Relaxed structures: Fm-3m ZrN(100) on I41md NbAs(101)

6 cells of ZrN(100) on 3 of NbAs(101), with [01-1] along [1-1-1]; the film is strained by +3.3% and −2.6% in the plane and +0.1% along its normal. The learned potential PET-MAD placed the film on the substrate, for up to three pairs of terminations. DFT then relaxed up to 6 Å on each side of the interface, with the rest of the substrate held and the rest of the film rigid, and the same atoms of each slab alone.

The interface (24 As, 36 N, 24 Nb and 36 Zr atoms), relaxed in r2SCAN+rVV10:
120
Lattice="1.7268 6.1083 0 -10.3606 0 0 0 0 40.32" pbc="T T F"
As -8.657 4.734 7.115
As -5.204 4.734 7.115
As -1.75 4.734 7.115
Nb -8.632 2.582 8.386
Nb -5.178 2.582 8.386
Nb -1.725 2.582 8.386
Nb -6.91 5.198 9.074
Nb -3.456 5.198 9.074
Nb -0.003 5.198 9.074
As -6.906 1.036 9.606
As -3.453 1.036 9.606
As 0.001 1.036 9.606
As -8.638 3.847 10.534
As -5.184 3.847 10.534
As -1.731 3.847 10.534
Nb -8.634 1.448 11.589
Nb -5.181 1.448 11.589
Nb -1.727 1.448 11.589
Nb -6.907 4.264 12.43
Nb -3.454 4.264 12.43
Nb 0 4.264 12.43
As -6.907 0.043 12.986
As -3.454 0.043 12.986
As 0 0.043 12.986
As -8.634 2.853 13.814
As -5.18 2.853 13.814
As -1.727 2.853 13.814
Nb -8.632 0.47 14.914
Nb -5.173 0.471 14.913
Nb -1.727 0.474 14.901
Nb -3.442 3.278 15.736
Nb -0.008 3.223 15.752
Nb -6.896 3.256 15.757
As -8.65 5.127 16.211
As -1.708 5.149 16.235
As -5.164 5.183 16.274
As -5.133 1.883 17.137
As -8.618 1.823 17.188
As -1.791 1.82 17.185
Nb -7.002 5.535 18.134
Nb 0.032 5.508 18.164
Nb -3.362 5.641 18.16
Nb -6.764 2.342 19.043
Nb -0.09 1.822 19.144
Nb -3.556 2.166 19.257
As -5.102 4.304 19.286
As -8.757 3.91 19.364
As -1.625 4.035 19.365
Zr -0.773 6.006 21.41
Zr -5.65 0.817 21.581
N -3.606 1.922 21.636
Zr -7.979 5.147 21.623
N -0.448 0.98 21.659
Zr -8.757 2.031 21.659
N -6.728 2.884 21.746
Zr -1.548 2.972 21.752
Zr -4.766 3.886 21.797
N -2.801 5.041 21.903
N -5.928 6.042 21.903
N 0.381 4.072 21.952
N -5.626 0.94 23.952
Zr -0.447 0.959 24.014
Zr -3.613 1.93 23.997
N -8.806 1.973 23.96
Zr -6.787 2.956 24.028
N -1.6 2.982 24.017
N -4.765 3.991 24.035
Zr 0.417 4.035 24.039
N -7.925 5.023 23.953
Zr -2.737 5.027 24.043
Zr -5.911 6.029 24.031
N -0.728 6.056 23.953
Zr -5.629 0.949 26.317
N -0.448 0.949 26.317
Zr -8.794 1.967 26.317
N -3.614 1.967 26.317
N -6.78 2.985 26.317
Zr -1.599 2.985 26.317
Zr -4.765 4.003 26.317
N 0.415 4.003 26.317
Zr -7.931 5.021 26.317
N -2.751 5.021 26.317
N -5.916 6.039 26.317
Zr -0.736 6.039 26.317
N -5.629 0.949 28.61
Zr -0.448 0.949 28.61
N -8.794 1.967 28.61
Zr -3.614 1.967 28.61
Zr -6.78 2.985 28.61
N -1.599 2.985 28.61
N -4.765 4.003 28.61
Zr 0.415 4.003 28.61
N -7.931 5.021 28.61
Zr -2.751 5.021 28.61
Zr -5.916 6.039 28.61
N -0.736 6.039 28.61
Zr -5.63 0.948 30.884
N -0.447 0.947 30.916
Zr -8.796 1.966 30.884
N -3.613 1.965 30.916
N -6.779 2.983 30.916
Zr -1.601 2.985 30.884
Zr -4.767 4.003 30.884
N 0.416 4.002 30.916
Zr -7.932 5.021 30.884
N -2.75 5.02 30.916
N -5.915 6.038 30.916
Zr -0.738 6.039 30.884
Zr -0.448 0.949 33.067
Zr -3.614 1.967 33.067
Zr -6.78 2.985 33.067
Zr 0.415 4.003 33.067
Zr -2.751 5.021 33.067
Zr -5.916 6.039 33.067
N -5.626 0.948 33.262
N -8.791 1.966 33.262
N -1.597 2.984 33.262
N -4.762 4.002 33.262
N -7.928 5.021 33.262
N -0.733 6.039 33.262

The strained slab of Fm-3m ZrN(100) alone (36 N and 36 Zr atoms), relaxed in r2SCAN+rVV10:
72
Lattice="1.7268 6.1083 0 -10.3606 0 0 0 0 25.6" pbc="T T F"
N -0.408 0.916 7.043
N -3.573 1.934 7.043
N -6.739 2.952 7.043
N 0.456 3.97 7.043
N -2.71 4.988 7.043
N -5.876 6.006 7.043
Zr -5.589 0.916 7.208
Zr -8.754 1.934 7.208
Zr -1.559 2.951 7.208
Zr -4.725 3.97 7.208
Zr -7.891 4.988 7.208
Zr -0.696 6.006 7.208
N -5.588 0.916 9.357
Zr -0.408 0.916 9.396
N -8.754 1.934 9.357
Zr -3.574 1.934 9.396
Zr -6.739 2.952 9.396
N -1.559 2.952 9.357
N -4.725 3.97 9.357
Zr 0.455 3.97 9.396
N -7.891 4.988 9.357
Zr -2.71 4.989 9.396
Zr -5.876 6.006 9.396
N -0.696 6.006 9.357
Zr -5.588 0.916 11.654
N -0.408 0.916 11.654
Zr -8.754 1.934 11.654
N -3.574 1.934 11.654
N -6.74 2.952 11.654
Zr -1.559 2.952 11.654
Zr -4.725 3.97 11.654
N 0.455 3.97 11.654
Zr -7.891 4.988 11.654
N -2.711 4.988 11.654
N -5.876 6.006 11.654
Zr -0.696 6.006 11.654
N -5.588 0.916 13.947
Zr -0.408 0.916 13.947
N -8.754 1.934 13.947
Zr -3.574 1.934 13.947
Zr -6.74 2.952 13.947
N -1.559 2.952 13.947
N -4.725 3.97 13.947
Zr 0.455 3.97 13.947
N -7.891 4.988 13.947
Zr -2.711 4.988 13.947
Zr -5.876 6.006 13.947
N -0.696 6.006 13.947
Zr -5.59 0.915 16.22
Zr -8.756 1.933 16.22
Zr -1.561 2.952 16.22
Zr -4.726 3.97 16.22
Zr -7.892 4.988 16.22
Zr -0.697 6.006 16.22
N -0.407 0.914 16.253
N -3.573 1.932 16.253
N -6.739 2.951 16.253
N 0.456 3.969 16.253
N -2.709 4.987 16.253
N -5.875 6.005 16.253
Zr -0.408 0.916 18.404
Zr -3.574 1.934 18.404
Zr -6.74 2.952 18.404
Zr 0.455 3.97 18.404
Zr -2.711 4.988 18.404
Zr -5.876 6.006 18.404
N -5.586 0.915 18.599
N -8.751 1.933 18.599
N -1.556 2.951 18.599
N -4.722 3.969 18.599
N -7.888 4.988 18.599
N -0.693 6.006 18.599

The interface (24 As, 36 N, 24 Nb and 36 Zr atoms), relaxed in r2SCAN+rVV10:
120
Lattice="1.7268 6.1083 0 -10.3606 0 0 0 0 40.32" pbc="T T F"
Nb -8.636 3.856 7.237
Nb -5.182 3.856 7.237
Nb -1.729 3.856 7.237
Nb -6.905 6.088 7.936
Nb -3.452 6.088 7.936
Nb 0.002 6.088 7.936
As -6.907 2.047 8.242
As -3.453 2.047 8.242
As 0 2.047 8.242
As -8.633 4.908 9.447
As -5.18 4.908 9.447
As -1.726 4.908 9.447
Nb -8.635 2.458 10.313
Nb -5.181 2.458 10.313
Nb -1.728 2.458 10.313
Nb -6.905 5.301 11.29
Nb -3.451 5.301 11.29
Nb 0.002 5.301 11.29
As -6.907 1.103 11.75
As -3.454 1.103 11.75
As 0 1.103 11.75
As -8.634 3.829 12.588
As -5.18 3.829 12.588
As -1.727 3.829 12.588
Nb -8.634 1.454 13.688
Nb -5.18 1.454 13.688
Nb -1.727 1.454 13.688
Nb -6.913 4.277 14.514
Nb -3.453 4.272 14.514
Nb 0.009 4.276 14.518
As -6.911 0.051 15.076
As -3.436 0.052 15.095
As 0.003 0.058 15.102
As -8.626 2.87 15.885
As -5.203 2.867 15.865
As -1.72 2.865 15.873
Nb -8.621 0.515 17.036
Nb -5.172 0.507 16.992
Nb -1.707 0.535 17.061
Nb -3.471 3.447 17.704
Nb -6.911 3.378 17.795
Nb -0.008 3.432 17.758
As -5.159 5.28 18.538
As -8.604 5.263 18.572
As -1.717 5.275 18.556
As -5.12 1.948 19.034
As -8.725 1.948 19.115
As -1.786 2.105 19.12
Zr -1.659 4.087 21.187
Zr -9.679 0.139 21.355
Zr -2.539 1.034 21.51
Zr -8.871 3.2 21.45
Zr -4.799 5.156 21.494
Zr -5.708 2.115 21.586
N -6.815 4.155 21.634
N 0.321 5.175 21.613
N -4.536 0.033 21.657
N -7.619 1.018 21.699
N -0.442 2.09 21.712
N -3.672 3.169 21.68
N -9.711 0.075 23.721
N -2.505 1.082 23.759
N -5.664 2.107 23.816
Zr -0.488 2.111 23.838
N -8.839 3.136 23.76
N -1.635 4.137 23.786
N -4.807 5.155 23.784
Zr 0.362 5.161 23.84
Zr -4.515 0.043 23.86
Zr -7.7 1.087 23.868
Zr -3.634 3.128 23.852
Zr -6.832 4.164 23.861
Zr -9.698 0.069 26.137
N -4.518 0.069 26.137
N -7.684 1.087 26.137
Zr -2.503 1.087 26.137
Zr -5.669 2.105 26.137
N -0.489 2.105 26.137
Zr -8.835 3.123 26.137
N -3.655 3.123 26.137
N -6.82 4.141 26.137
Zr -1.64 4.141 26.137
Zr -4.806 5.159 26.137
N 0.375 5.159 26.137
N -9.698 0.069 28.43
Zr -4.518 0.069 28.43
Zr -7.684 1.087 28.43
N -2.503 1.087 28.43
N -5.669 2.105 28.43
Zr -0.489 2.105 28.43
N -8.835 3.123 28.43
Zr -3.655 3.123 28.43
Zr -6.82 4.141 28.43
N -1.64 4.141 28.43
N -4.806 5.159 28.43
Zr 0.375 5.159 28.43
Zr -9.7 0.068 30.704
N -4.517 0.067 30.737
N -7.683 1.085 30.737
Zr -2.505 1.086 30.704
Zr -5.671 2.104 30.704
N -0.488 2.103 30.737
Zr -8.836 3.123 30.704
N -3.654 3.122 30.737
N -6.819 4.14 30.737
Zr -1.641 4.141 30.704
Zr -4.807 5.159 30.704
N 0.376 5.158 30.737
Zr -4.518 0.069 32.887
Zr -7.684 1.087 32.887
Zr -0.489 2.105 32.887
Zr -3.655 3.123 32.887
Zr -6.82 4.141 32.887
Zr 0.375 5.159 32.887
N -9.695 0.068 33.082
N -2.501 1.086 33.082
N -5.666 2.104 33.082
N -8.832 3.122 33.082
N -1.637 4.14 33.082
N -4.803 5.158 33.082
